Relaxed surfaces of CuLi3S2Se2Rb4 (P-4m2)

Miller indices refer to the conventional cell with roughly a = 8.9 Å, c = 7.4 Å. A slab's termination, or an adsorbate's site, needn't be the most stable one. Unless it was free, the lattice is the bulk crystal's, which may come from another functional.

A (001) slab (4 Cu, 12 Li, 16 Rb, 8 S and 8 Se atoms), relaxed in r2SCAN+rVV10:
48
Lattice="8.8548 0 0 0 8.8548 0 0 0 28.428" pbc="T T F"
Rb 2.134 0 7.996
Rb 6.721 0 7.996
Rb 2.148 4.427 8.057
Rb 6.707 4.427 8.057
Se 4.427 2.245 9.181
Se 4.427 6.61 9.181
S 0 2.145 9.303
S 0 6.709 9.303
Cu 0 0 10.539
Li 4.427 0 10.536
Li 2.144 2.137 10.537
Li 6.711 2.137 10.537
Li 0 4.427 10.542
Cu 4.427 4.427 10.517
Li 2.144 6.717 10.537
Li 6.711 6.717 10.537
S 2.151 0 11.796
S 6.703 0 11.796
Se 2.243 4.427 11.865
Se 6.612 4.427 11.865
Rb 4.427 2.158 13.019
Rb 4.427 6.697 13.019
Rb 0 2.149 13.079
Rb 0 6.706 13.079
Rb 2.149 0 15.349
Rb 6.706 0 15.349
Rb 2.158 4.427 15.409
Rb 6.697 4.427 15.409
S 0 2.151 16.632
Se 4.427 2.243 16.563
Se 4.427 6.612 16.563
S 0 6.703 16.632
Cu 0 0 17.889
Li 4.427 0 17.886
Li 2.137 2.144 17.891
Li 6.717 2.144 17.891
Li 0 4.427 17.892
Cu 4.427 4.427 17.911
Li 2.137 6.711 17.891
Li 6.717 6.711 17.891
S 2.145 0 19.125
S 6.709 0 19.125
Se 2.245 4.427 19.247
Se 6.61 4.427 19.247
Rb 0 2.134 20.432
Rb 4.427 2.148 20.371
Rb 0 6.721 20.432
Rb 4.427 6.707 20.371

A (100) slab (4 Cu, 12 Li, 16 Rb, 8 S and 8 Se atoms), relaxed in r2SCAN+rVV10 with the first 24 atoms held:
48
Lattice="7.4008 0 0 0 8.8548 0 0 0 31.4797" pbc="T T F"
Li 0.018 0 12.377
Rb 2.494 2.162 12.377
Se 6.052 2.226 12.377
Cu 0 4.427 12.377
Se 6.052 6.629 12.377
Rb 2.494 6.693 12.377
Se 1.349 4.427 14.579
Rb 4.907 4.427 14.643
S 1.279 0 14.651
Rb 4.837 0 14.655
Li 0 2.13 14.675
Li 0 6.725 14.675
Cu 0 0 16.805
Rb 2.564 2.149 16.805
S 6.122 2.153 16.805
Li 7.382 4.427 16.805
Rb 2.564 6.705 16.805
S 6.122 6.701 16.805
Li 0 2.13 18.935
Li 0 6.725 18.935
S 1.279 0 18.958
Rb 4.837 0 18.954
Se 1.349 4.427 19.03
Rb 4.907 4.427 18.967
Cu 6.247 0 7.71
Rb 2.246 2.001 7.737
Rb 2.246 6.853 7.737
S 6.034 2.142 7.948
S 6.034 6.713 7.948
Li 6.916 4.427 8.049
Se 1.261 4.427 10.024
Li 7.355 2.041 10.08
Rb 4.765 4.427 10.145
Li 7.355 6.814 10.08
S 1.373 0 10.239
Rb 4.674 0 10.284
Rb 2.65 2.192 21.111
Rb 2.65 6.663 21.111
Li 0.072 0 21.216
Se 6.066 2.242 21.303
Cu 0.106 4.427 21.263
Se 6.066 6.613 21.303
S 1.44 0 23.221
Li 0.473 2.137 23.19
Li 0.473 6.718 23.19
Se 1.397 4.427 23.381
Rb 4.761 0 23.637
Rb 5.013 4.427 23.66

A (001) slab (6 Cu, 18 Li, 24 Rb, 12 S and 12 Se atoms), relaxed in r2SCAN+rVV10 with the first 24 atoms held:
72
Lattice="8.8548 0 0 0 8.8548 0 0 0 35.8288" pbc="T T F"
Rb 2.149 0 15.351
Rb 6.705 0 15.351
Rb 2.162 4.427 15.42
Rb 6.693 4.427 15.42
S 0 2.153 16.635
Se 4.427 2.226 16.566
Se 4.427 6.629 16.566
S 0 6.701 16.635
Cu 0 0 17.914
Li 4.427 0 17.933
Li 2.13 2.13 17.914
Li 6.725 2.13 17.914
Li 0 4.427 17.896
Cu 4.427 4.427 17.914
Li 2.13 6.725 17.914
Li 6.725 6.725 17.914
S 2.153 0 19.193
S 6.701 0 19.193
Se 2.226 4.427 19.263
Se 6.629 4.427 19.263
Rb 4.427 2.162 20.408
Rb 4.427 6.693 20.408
Rb 0 2.149 20.478
Rb 0 6.705 20.478
Rb 2.134 0 7.996
Rb 6.721 0 7.996
Rb 2.148 4.427 8.057
Rb 6.707 4.427 8.057
Se 4.427 2.245 9.181
Se 4.427 6.61 9.181
S 0 2.145 9.303
S 0 6.709 9.303
Cu 0 0 10.539
Li 4.427 0 10.536
Li 2.144 2.137 10.537
Li 6.711 2.137 10.537
Li 0 4.427 10.542
Cu 4.427 4.427 10.517
Li 2.144 6.717 10.537
Li 6.711 6.717 10.537
S 2.151 0 11.796
S 6.703 0 11.796
Se 2.243 4.427 11.865
Se 6.612 4.427 11.865
Rb 4.427 2.158 13.019
Rb 4.427 6.697 13.019
Rb 0 2.149 13.079
Rb 0 6.706 13.079
Rb 2.149 0 22.75
Rb 6.706 0 22.75
Rb 2.158 4.427 22.81
Rb 6.697 4.427 22.81
S 0 2.151 24.033
Se 4.427 2.243 23.964
Se 4.427 6.612 23.964
S 0 6.703 24.033
Cu 0 0 25.29
Li 4.427 0 25.287
Li 2.137 2.144 25.292
Li 6.717 2.144 25.292
Li 0 4.427 25.293
Cu 4.427 4.427 25.311
Li 2.137 6.711 25.292
Li 6.717 6.711 25.292
S 2.145 0 26.526
S 6.709 0 26.526
Se 2.245 4.427 26.648
Se 6.61 4.427 26.648
Rb 0 2.134 27.833
Rb 4.427 2.148 27.772
Rb 0 6.721 27.833
Rb 4.427 6.707 27.772
